Monoclinic KRb3Ag2Sb2 from first principles

KRb3Ag2Sb2 was modelled from Rb2AgSb (Cmcm; itself a constructed crystal) by replacing 25% of the Rb by K in an ordered pattern.

Method
r2SCAN: meta-GGA DFT, gave the structure
HSE06: hybrid DFT, at the r2SCAN geometry
PBEsol: plane-wave DFT, relaxed for itself

Computing times, on virtual CPUs of a shared AMD EPYC server
Method | k-points | One run
r2SCAN | 4×4×4 | 2 min on 1 CPU
PBEsol | 4×4×4 | 71 s on 1 CPU
r2SCAN+D4 | 4×4×4 | 75 s on 1 CPU
HSE06 | 2×2×3 | 72 s on 1 CPU
One run is the wall time to compute the 8-atom cell from scratch, at fixed geometry with those k-points, plus any analysis of its bands, orbitals and charges, which differs between methods.

Spin-orbit coupling is left out of the properties listed below, though the crystal holds Sb.

Properties
Band gap (eV): r2SCAN gives 1.46, HSE06 gives 1.72, PBEsol gives 1.15
Formation energy (eV/atom): r2SCAN gives −0.490, PBEsol gives −0.362
Volume per atom (Å³): r2SCAN gives 37.13, PBEsol gives 35.69
Mean static permittivity: r2SCAN gives 10.5
Bulk modulus (GPa): PBEsol gives 18
Harmonic-mean electron mass (m_e): r2SCAN gives 0.423, PBEsol gives 0.375
Harmonic-mean hole mass (m_e): r2SCAN gives 2.12
Long-wavelength refractive index: r2SCAN gives 2.48
Shear modulus (GPa): PBEsol gives 8
Debye temperature from elasticity (K): PBEsol gives 138

In r2SCAN the gap is indirect; the valence edge is mainly Sb p; the conduction edge is mainly Rb s and K s.

Stability
At 0 K, r2SCAN finds no imaginary vibration at the zone centre.

Structure
The crystal is monoclinic (Pm). Its primitive cell in extended XYZ format, in Å:
8
Lattice="5.3573 -4.0936 0 5.5434 4.3399 0 0 0 6.4657" pbc="T T T"
K 7.179 -1.135 1.616
Rb 3.696 1.368 4.849
Rb 7.407 1.389 4.849
Rb 3.494 -1.163 1.616
Ag 0.024 0.005 6.459
Ag 0.024 0.005 3.239
Sb 5.413 2.192 1.616
Sb 5.466 -1.922 4.849